Relaxed structures from a DFT study of O on N's site at the threading edge (a-type) dislocation in GaN (P63mc)

They can include metastable forms and reference structures, such as a clean host or a free molecule. Learned potentials proposed many of the starting structures, and made any amorphous part.

The defect in the dipole's cell (Ga340N339O, charge -1), relaxed in r2SCAN:
680
Lattice="27.1054 0 -0.0001 1.511 27.6512 -0.0001 0 0 10.3674" pbc="T T T"
Ga 17.971 9.803 0.004
Ga 21.073 9.767 0.005
Ga 24.166 9.845 0.005
Ga 14.908 9.943 0.002
Ga 27.195 10.044 0.003
Ga 11.894 10.131 0.001
Ga 19.516 12.536 0.007
Ga 22.579 12.555 0.008
Ga 16.493 12.691 0.004
Ga 25.589 12.762 0.004
Ga 13.499 12.897 0.002
Ga 1.444 13.058 0.002
Ga 10.526 13.125 0.001
Ga 4.452 13.267 0.001
Ga 7.514 13.287 0
Ga 21.036 15.242 0.006
Ga 18.046 15.417 0.006
Ga 24.018 15.456 0.006
Ga 15.076 15.665 0.003
Ga 26.981 15.769 0.006
Ga 12.079 15.865 0.003
Ga 2.896 15.975 0.004
Ga 9.046 16.016 0.003
Ga 5.969 16.057 0.003
Ga 16.726 18.42 0.005
Ga 25.336 18.49 0.007
Ga 13.699 18.608 0.004
Ga 1.273 18.688 0.004
Ga 10.623 18.749 0.003
Ga 4.378 18.798 0.003
Ga 7.507 18.817 0.002
Ga 18.837 21.122 0.007
Ga 26.508 21.342 -0.001
Ga 2.658 21.493 -0.001
Ga 9.118 21.544 -0.001
Ga 5.894 21.56 -0.001
Ga 21.029 23.704 0.004
Ga 17.522 23.9 0.002
Ga 24.553 23.924 -0.001
N 17.977 9.817 1.948
N 21.077 9.779 1.949
N 24.169 9.86 1.948
N 14.906 9.958 1.948
N 11.878 10.15 1.946
N 27.208 10.06 1.945
N 3.033 10.382 1.925
N 8.942 10.422 1.925
N 5.986 10.654 1.901
N 19.527 12.558 1.942
N 22.572 12.578 1.943
N 16.504 12.706 1.945
N 25.575 12.782 1.944
N 13.509 12.919 1.946
N 1.431 13.072 1.941
N 10.532 13.139 1.94
N 4.435 13.297 1.932
N 7.525 13.317 1.931
N 21.045 15.285 1.929
N 18.052 15.426 1.94
N 24.004 15.479 1.941
N 15.086 15.685 1.947
N 26.961 15.787 1.947
N 12.088 15.881 1.945
N 2.879 15.992 1.943
N 9.057 16.032 1.942
N 5.966 16.07 1.942
N 19.596 18.082 1.917
O 22.477 18.082 1.909
N 16.704 18.437 1.945
N 25.322 18.494 1.947
N 13.689 18.62 1.946
N 1.27 18.695 1.946
N 4.377 18.8 1.947
N 7.508 18.82 1.947
N 10.624 18.756 1.947
N 18.601 21.138 1.94
N 23.47 21.165 1.934
N 19.521 1.533 1.96
N 16.191 1.59 1.961
N 22.859 1.577 1.961
N 12.818 1.748 1.96
N 26.252 1.729 1.96
N 2.561 1.912 1.962
N 9.423 1.927 1.963
N 5.996 2.09 1.969
N 17.881 4.281 1.957
N 21.164 4.267 1.957
N 24.473 4.339 1.958
N 14.586 4.375 1.958
N 0.73 4.5 1.96
N 11.244 4.54 1.96
N 4.166 4.712 1.968
N 7.821 4.731 1.969
N 19.523 7.011 1.954
N 22.733 7.033 1.954
N 16.323 7.078 1.954
N 25.955 7.149 1.954
N 13.121 7.218 1.954
N 2.091 7.367 1.952
N 9.893 7.418 1.952
N 5.211 7.801 1.951
N 6.78 7.812 1.952
N 15.494 21.296 1.95
N 26.578 21.336 1.951
N 12.316 21.445 1.952
N 2.678 21.481 1.952
N 5.899 21.549 1.952
N 9.114 21.535 1.952
N 21.035 23.631 1.981
N 17.511 23.878 1.967
N 24.565 23.899 1.964
N 14.134 24.06 1.959
N 27.96 24.079 1.958
N 4.201 24.222 1.957
N 10.808 24.209 1.958
N 7.508 24.267 1.958
N 19.349 26.46 1.967
N 22.717 26.46 1.967
N 15.939 26.635 1.962
N 26.145 26.637 1.961
N 2.445 26.814 1.96
N 12.554 26.814 1.96
N 5.833 26.968 1.962
N 9.181 26.968 1.962
Ga 19.886 19.897 2.518
Ga 22.106 20.051 2.526
Ga 17.849 0.674 2.588
Ga 21.193 0.673 2.588
Ga 14.471 0.827 2.588
Ga 24.588 0.826 2.588
Ga 0.891 1.002 2.589
Ga 11.084 1.005 2.589
Ga 4.31 1.173 2.587
Ga 7.681 1.175 2.587
Ga 16.216 3.437 2.589
Ga 19.52 3.379 2.589
Ga 22.831 3.421 2.589
Ga 12.881 3.588 2.588
Ga 26.187 3.565 2.589
Ga 2.484 3.752 2.593
Ga 9.499 3.769 2.592
Ga 5.996 3.968 2.593
Ga 17.907 6.12 2.591
Ga 21.134 6.104 2.592
Ga 14.684 6.215 2.59
Ga 24.375 6.174 2.591
Ga 0.53 6.331 2.59
Ga 11.448 6.377 2.589
Ga 3.818 6.53 2.591
Ga 8.175 6.552 2.591
Ga 19.517 8.843 2.597
Ga 16.399 8.914 2.596
Ga 22.65 8.863 2.597
Ga 25.758 8.977 2.597
Ga 13.322 9.057 2.595
Ga 1.7 9.187 2.597
Ga 10.291 9.246 2.596
Ga 4.61 9.554 2.59
Ga 7.378 9.57 2.589
Ga 17.975 11.643 2.598
Ga 21.056 11.598 2.6
Ga 24.132 11.682 2.6
Ga 14.942 11.797 2.596
Ga 27.151 11.896 2.596
Ga 11.944 11.998 2.593
Ga 3.006 12.199 2.594
Ga 8.972 12.241 2.592
Ga 5.987 12.408 2.593
Ga 19.504 14.363 2.6
Ga 22.575 14.377 2.608
Ga 16.495 14.535 2.596
Ga 25.582 14.603 2.598
Ga 13.522 14.765 2.593
Ga 1.435 14.901 2.596
Ga 10.528 14.97 2.593
Ga 4.444 15.1 2.596
Ga 7.506 15.121 2.595
Ga 20.99 17.04 2.615
Ga 18.048 17.24 2.595
Ga 24.049 17.259 2.616
Ga 15.13 17.532 2.594
Ga 26.932 17.623 2.597
Ga 12.115 17.72 2.593
Ga 2.856 17.816 2.595
Ga 5.95 17.892 2.594
Ga 9.052 17.857 2.593
Ga 16.978 20.268 2.594
Ga 25.088 20.324 2.603
Ga 1.121 20.525 2.591
Ga 13.857 20.456 2.588
Ga 4.309 20.631 2.59
Ga 10.692 20.59 2.589
Ga 7.505 20.652 2.59
Ga 19.157 22.92 2.595
Ga 22.914 22.965 2.593
Ga 15.758 23.124 2.585
Ga 26.325 23.164 2.586
Ga 2.567 23.316 2.587
Ga 12.432 23.282 2.586
Ga 5.867 23.387 2.587
Ga 9.145 23.374 2.587
Ga 21.031 25.549 2.586
Ga 17.598 25.72 2.588
Ga 24.476 25.739 2.588
Ga 14.205 25.898 2.588
Ga 27.889 25.916 2.588
Ga 4.17 26.066 2.587
Ga 7.507 26.114 2.587
Ga 10.837 26.054 2.587
N 19.519 3.398 4.55
N 22.829 3.445 4.549
N 16.217 3.456 4.55
N 12.89 3.605 4.55
N 26.177 3.588 4.549
N 17.911 6.129 4.545
N 21.128 6.116 4.545
N 14.71 6.22 4.543
N 24.349 6.185 4.543
N 0.447 6.327 4.54
N 11.534 6.368 4.539
N 3.561 6.495 4.52
N 8.438 6.515 4.52
N 19.515 8.844 4.541
N 16.403 8.908 4.539
N 22.643 8.864 4.54
N 13.341 9.045 4.537
N 25.741 8.972 4.537
N 1.661 9.172 4.532
N 10.333 9.227 4.532
N 4.538 9.543 4.502
N 7.452 9.559 4.502
N 17.969 11.633 4.537
N 21.056 11.595 4.539
N 24.139 11.675 4.538
N 14.938 11.784 4.537
N 27.155 11.886 4.536
N 11.942 11.98 4.537
N 3.002 12.196 4.525
N 8.978 12.237 4.525
N 5.988 12.374 4.513
N 19.503 14.35 4.53
N 22.587 14.369 4.535
N 16.495 14.527 4.535
N 25.584 14.602 4.536
N 13.517 14.747 4.538
N 1.44 14.891 4.535
N 10.522 14.958 4.534
N 4.45 15.083 4.53
N 7.499 15.104 4.53
N 21.051 17.016 4.507
N 18.091 17.243 4.523
N 23.978 17.294 4.521
N 15.152 17.515 4.539
N 26.913 17.611 4.538
N 12.121 17.706 4.54
N 2.852 17.805 4.538
N 9.049 17.846 4.538
N 5.947 17.884 4.538
N 21.819 19.866 4.547
N 17.135 20.245 4.549
N 13.906 20.447 4.548
N 28.179 20.518 4.548
N 4.294 20.631 4.545
N 10.704 20.586 4.545
N 7.503 20.652 4.544
N 5.864 23.398 4.549
N 9.145 23.383 4.549
N 17.845 0.699 4.555
N 21.197 0.7 4.554
N 14.471 0.851 4.552
N 24.587 0.855 4.551
N 0.888 1.031 4.553
N 11.086 1.029 4.553
N 4.313 1.206 4.557
N 7.677 1.205 4.557
N 2.469 3.769 4.556
N 9.515 3.783 4.557
N 5.996 4.031 4.569
N 20.247 19.851 4.551
N 24.938 20.301 4.553
N 19.205 22.933 4.565
N 22.868 22.956 4.563
N 15.78 23.125 4.554
N 26.304 23.168 4.554
N 2.559 23.327 4.55
N 12.438 23.289 4.55
N 21.032 25.578 4.563
N 17.602 25.738 4.556
N 24.472 25.758 4.554
N 14.207 25.917 4.552
N 27.886 25.94 4.552
N 4.172 26.09 4.552
N 7.507 26.132 4.551
N 10.834 26.075 4.553
Ga 4.884 7.715 5.086
Ga 7.11 7.731 5.086
Ga 16.188 1.612 5.179
Ga 19.52 1.552 5.179
Ga 22.861 1.603 5.179
Ga 12.819 1.769 5.179
Ga 26.25 1.755 5.179
Ga 2.557 1.936 5.179
Ga 9.427 1.947 5.179
Ga 5.996 2.123 5.176
Ga 17.881 4.29 5.179
Ga 21.162 4.277 5.18
Ga 14.591 4.384 5.177
Ga 24.466 4.351 5.178
Ga 0.711 4.508 5.175
Ga 11.263 4.544 5.174
Ga 4.122 4.733 5.18
Ga 7.867 4.75 5.181
Ga 19.521 7.01 5.183
Ga 22.72 7.032 5.182
Ga 16.333 7.073 5.181
Ga 25.911 7.143 5.18
Ga 13.166 7.209 5.178
Ga 1.946 7.352 5.179
Ga 10.042 7.401 5.178
Ga 17.972 9.804 5.187
Ga 21.073 9.767 5.189
Ga 24.166 9.846 5.189
Ga 14.909 9.943 5.185
Ga 27.195 10.044 5.186
Ga 11.894 10.131 5.184
Ga 3.012 10.376 5.18
Ga 8.968 10.416 5.179
Ga 5.99 10.575 5.168
Ga 19.517 12.539 5.193
Ga 22.579 12.556 5.196
Ga 16.494 12.692 5.188
Ga 25.588 12.764 5.19
Ga 13.499 12.897 5.185
Ga 1.444 13.058 5.186
Ga 10.526 13.125 5.184
Ga 4.452 13.267 5.184
Ga 7.514 13.287 5.184
Ga 21.038 15.249 5.2
Ga 18.049 15.42 5.192
Ga 24.017 15.462 5.199
Ga 15.077 15.665 5.187
Ga 26.981 15.769 5.19
Ga 12.079 15.865 5.187
Ga 2.895 15.975 5.188
Ga 9.046 16.016 5.187
Ga 5.968 16.057 5.186
Ga 19.644 18.096 5.199
Ga 22.418 18.123 5.209
Ga 16.731 18.419 5.192
Ga 25.331 18.486 5.199
Ga 13.701 18.607 5.188
Ga 1.271 18.687 5.19
Ga 10.624 18.749 5.187
Ga 4.377 18.798 5.187
Ga 7.507 18.817 5.186
Ga 18.841 21.122 5.192
Ga 23.229 21.153 5.195
Ga 15.572 21.291 5.184
Ga 26.51 21.343 5.187
Ga 12.339 21.45 5.183
Ga 2.659 21.493 5.184
Ga 9.118 21.544 5.183
Ga 5.894 21.56 5.183
Ga 21.029 23.705 5.19
Ga 17.522 23.9 5.187
Ga 24.554 23.924 5.188
Ga 14.141 24.079 5.181
Ga 27.955 24.106 5.182
Ga 4.201 24.246 5.181
Ga 10.808 24.229 5.18
Ga 7.508 24.287 5.181
Ga 19.344 26.494 5.18
Ga 22.72 26.497 5.18
Ga 15.939 26.663 5.181
Ga 26.144 26.67 5.182
Ga 2.446 26.845 5.18
Ga 12.553 26.84 5.18
Ga 5.837 26.996 5.179
Ga 9.177 26.994 5.179
N 19.521 1.533 7.144
N 16.191 1.59 7.145
N 22.859 1.577 7.145
N 12.818 1.748 7.144
N 26.252 1.729 7.143
N 2.561 1.913 7.146
N 9.423 1.927 7.146
N 17.881 4.281 7.141
N 21.164 4.267 7.141
N 24.473 4.339 7.141
N 14.586 4.375 7.142
N 0.73 4.5 7.144
N 11.244 4.54 7.144
N 19.524 7.012 7.137
N 22.733 7.033 7.138
N 16.322 7.078 7.138
N 25.955 7.149 7.138
N 13.121 7.218 7.138
N 2.091 7.367 7.135
N 9.893 7.418 7.135
N 5.211 7.801 7.135
N 6.78 7.811 7.135
N 17.977 9.818 7.132
N 21.077 9.78 7.133
N 24.169 9.861 7.132
N 14.906 9.958 7.132
N 11.878 10.149 7.129
N 27.209 10.059 7.129
N 3.034 10.38 7.109
N 8.942 10.422 7.108
N 5.987 10.653 7.085
N 19.526 12.56 7.127
N 22.572 12.581 7.129
N 16.503 12.706 7.129
N 25.579 12.779 7.129
N 13.509 12.918 7.13
N 1.433 13.07 7.124
N 10.532 13.138 7.123
N 4.436 13.296 7.115
N 7.525 13.317 7.115
N 21.036 15.291 7.118
N 18.048 15.428 7.123
N 24.02 15.475 7.129
N 15.084 15.685 7.131
N 26.971 15.784 7.131
N 12.087 15.881 7.128
N 2.884 15.991 7.126
N 9.057 16.032 7.126
N 5.968 16.07 7.125
N 19.575 18.105 7.11
N 22.485 18.125 7.118
N 16.694 18.437 7.129
N 25.361 18.494 7.133
N 13.685 18.62 7.13
N 1.283 18.694 7.13
N 4.382 18.801 7.13
N 7.509 18.82 7.13
N 10.623 18.756 7.13
N 18.594 21.146 7.121
N 23.465 21.172 7.123
N 15.492 21.297 7.135
N 26.581 21.34 7.136
N 12.316 21.445 7.135
N 2.68 21.482 7.136
N 5.899 21.55 7.136
N 9.114 21.536 7.136
N 14.134 24.06 7.142
N 27.961 24.081 7.142
N 4.201 24.223 7.141
N 10.808 24.209 7.141
N 7.508 24.268 7.141
N 15.939 26.637 7.146
N 26.145 26.638 7.145
N 2.446 26.815 7.143
N 12.554 26.815 7.144
N 5.833 26.968 7.146
N 9.181 26.968 7.146
N 5.996 2.09 7.153
N 4.166 4.712 7.152
N 7.821 4.731 7.153
N 21.032 23.635 7.165
N 17.509 23.882 7.151
N 24.564 23.9 7.151
N 19.349 26.461 7.15
N 22.717 26.462 7.15
Ga 19.911 19.934 7.703
Ga 22.138 19.964 7.684
Ga 17.849 0.674 7.771
Ga 21.193 0.674 7.771
Ga 14.471 0.828 7.772
Ga 24.588 0.826 7.772
Ga 0.891 1.003 7.773
Ga 11.084 1.005 7.773
Ga 4.31 1.173 7.77
Ga 7.681 1.175 7.77
Ga 16.216 3.437 7.772
Ga 19.52 3.379 7.773
Ga 22.831 3.422 7.772
Ga 12.881 3.588 7.772
Ga 26.187 3.565 7.773
Ga 2.484 3.752 7.776
Ga 9.499 3.769 7.776
Ga 5.996 3.968 7.777
Ga 17.907 6.12 7.775
Ga 21.134 6.104 7.775
Ga 14.684 6.215 7.774
Ga 24.374 6.174 7.775
Ga 0.53 6.331 7.773
Ga 11.448 6.377 7.772
Ga 3.818 6.53 7.774
Ga 8.175 6.552 7.775
Ga 19.518 8.844 7.78
Ga 16.399 8.914 7.78
Ga 22.65 8.864 7.781
Ga 25.758 8.978 7.781
Ga 13.322 9.056 7.779
Ga 1.7 9.186 7.781
Ga 10.291 9.246 7.779
Ga 4.611 9.553 7.773
Ga 7.378 9.57 7.772
Ga 17.975 11.644 7.781
Ga 21.055 11.602 7.783
Ga 24.133 11.685 7.783
Ga 14.942 11.797 7.779
Ga 27.153 11.895 7.779
Ga 11.944 11.997 7.777
Ga 3.008 12.197 7.778
Ga 8.972 12.241 7.776
Ga 5.988 12.407 7.777
Ga 19.506 14.37 7.783
Ga 22.575 14.39 7.784
Ga 16.494 14.536 7.779
Ga 25.586 14.604 7.781
Ga 13.521 14.765 7.777
Ga 1.44 14.898 7.779
Ga 10.528 14.969 7.777
Ga 4.447 15.099 7.779
Ga 7.507 15.12 7.779
Ga 21.031 17.082 7.769
Ga 18.049 17.245 7.777
Ga 24.021 17.288 7.78
Ga 15.126 17.532 7.778
Ga 26.942 17.62 7.781
Ga 12.113 17.719 7.776
Ga 2.863 17.815 7.779
Ga 5.953 17.892 7.777
Ga 9.052 17.857 7.777
Ga 16.98 20.265 7.774
Ga 25.087 20.32 7.775
Ga 1.121 20.523 7.773
Ga 13.857 20.455 7.771
Ga 4.31 20.632 7.773
Ga 10.691 20.59 7.772
Ga 7.505 20.652 7.773
Ga 19.157 22.923 7.776
Ga 22.907 22.949 7.774
Ga 15.759 23.124 7.768
Ga 26.323 23.165 7.769
Ga 2.566 23.316 7.77
Ga 12.432 23.282 7.77
Ga 5.867 23.388 7.771
Ga 9.145 23.374 7.771
Ga 21.031 25.549 7.77
Ga 17.598 25.721 7.772
Ga 24.475 25.738 7.771
Ga 14.204 25.898 7.771
Ga 27.889 25.917 7.771
Ga 4.17 26.066 7.771
Ga 7.507 26.114 7.77
Ga 10.837 26.054 7.771
N 17.845 0.699 9.738
N 21.197 0.7 9.738
N 14.471 0.851 9.736
N 24.587 0.855 9.735
N 0.888 1.031 9.737
N 11.086 1.029 9.737
N 4.313 1.206 9.741
N 7.677 1.205 9.741
N 19.519 3.398 9.734
N 22.829 3.445 9.733
N 16.217 3.456 9.733
N 12.89 3.605 9.733
N 26.177 3.588 9.733
N 2.469 3.769 9.74
N 9.515 3.783 9.74
N 17.911 6.129 9.728
N 21.128 6.116 9.729
N 14.709 6.219 9.727
N 24.349 6.184 9.727
N 0.448 6.327 9.723
N 11.534 6.368 9.723
N 3.561 6.495 9.704
N 8.437 6.515 9.704
N 19.515 8.844 9.724
N 16.402 8.908 9.723
N 22.643 8.864 9.724
N 13.34 9.044 9.721
N 25.741 8.972 9.721
N 1.661 9.171 9.716
N 10.333 9.227 9.716
N 4.538 9.543 9.685
N 7.452 9.559 9.685
N 17.967 11.631 9.721
N 21.055 11.594 9.722
N 24.14 11.674 9.721
N 14.937 11.783 9.721
N 27.156 11.885 9.72
N 11.942 11.98 9.72
N 3.002 12.195 9.709
N 8.978 12.236 9.708
N 5.988 12.373 9.697
N 19.498 14.347 9.715
N 22.587 14.367 9.715
N 16.492 14.525 9.718
N 25.587 14.599 9.721
N 13.516 14.746 9.722
N 1.441 14.89 9.719
N 10.522 14.958 9.718
N 4.451 15.083 9.714
N 7.499 15.104 9.714
N 21.035 17.007 9.699
N 18.08 17.24 9.708
N 23.989 17.289 9.728
N 15.148 17.515 9.724
N 26.917 17.61 9.726
N 12.12 17.706 9.724
N 2.854 17.805 9.723
N 9.048 17.846 9.722
N 5.947 17.884 9.722
N 17.133 20.245 9.732
N 24.936 20.301 9.732
N 13.905 20.447 9.731
N 28.179 20.518 9.731
N 4.294 20.631 9.729
N 10.703 20.586 9.729
N 7.503 20.652 9.728
N 19.203 22.933 9.749
N 22.866 22.956 9.747
N 15.779 23.125 9.738
N 26.304 23.168 9.738
N 2.559 23.328 9.734
N 12.438 23.289 9.734
N 5.864 23.398 9.732
N 9.145 23.383 9.732
N 21.032 25.577 9.747
N 17.602 25.739 9.74
N 24.471 25.758 9.738
N 14.207 25.917 9.736
N 27.886 25.94 9.736
N 4.172 26.09 9.736
N 7.507 26.133 9.735
N 10.834 26.075 9.736
N 5.996 4.031 9.753
N 20.241 19.85 9.754
N 21.807 19.868 9.772
Ga 4.884 7.715 10.27
Ga 7.11 7.73 10.27
Ga 22.412 18.121 10.296
Ga 16.188 1.612 10.363
Ga 19.52 1.552 10.363
Ga 22.861 1.603 10.363
Ga 12.819 1.769 10.363
Ga 26.25 1.755 10.363
Ga 2.557 1.936 10.363
Ga 9.427 1.947 10.362
Ga 5.996 2.123 10.36
Ga 17.881 4.29 10.363
Ga 21.162 4.277 10.363
Ga 14.591 4.384 10.361
Ga 24.466 4.351 10.361
Ga 0.711 4.508 10.359
Ga 11.263 4.544 10.358
Ga 4.122 4.732 10.364
Ga 7.867 4.75 10.364
Ga 19.521 7.009 10.366
Ga 22.72 7.031 10.366
Ga 16.332 7.073 10.365
Ga 25.911 7.143 10.363
Ga 13.165 7.209 10.361
Ga 1.946 7.351 10.363
Ga 10.042 7.401 10.362
Ga 3.012 10.376 10.364
Ga 8.968 10.416 10.363
Ga 5.99 10.575 10.352
Ga 19.634 18.091 10.365
Ga 23.227 21.153 10.365
Ga 15.571 21.291 10.366
Ga 12.338 21.45 10.366
Ga 14.141 24.079 10.365
Ga 27.954 24.106 10.365
Ga 4.201 24.246 10.364
Ga 10.808 24.229 10.364
Ga 7.508 24.287 10.364
Ga 19.344 26.494 10.363
Ga 22.72 26.497 10.363
Ga 15.939 26.663 10.365
Ga 26.143 26.67 10.365
Ga 2.446 26.845 10.364
Ga 12.553 26.84 10.364
Ga 5.837 26.996 10.362
Ga 9.177 26.994 10.362
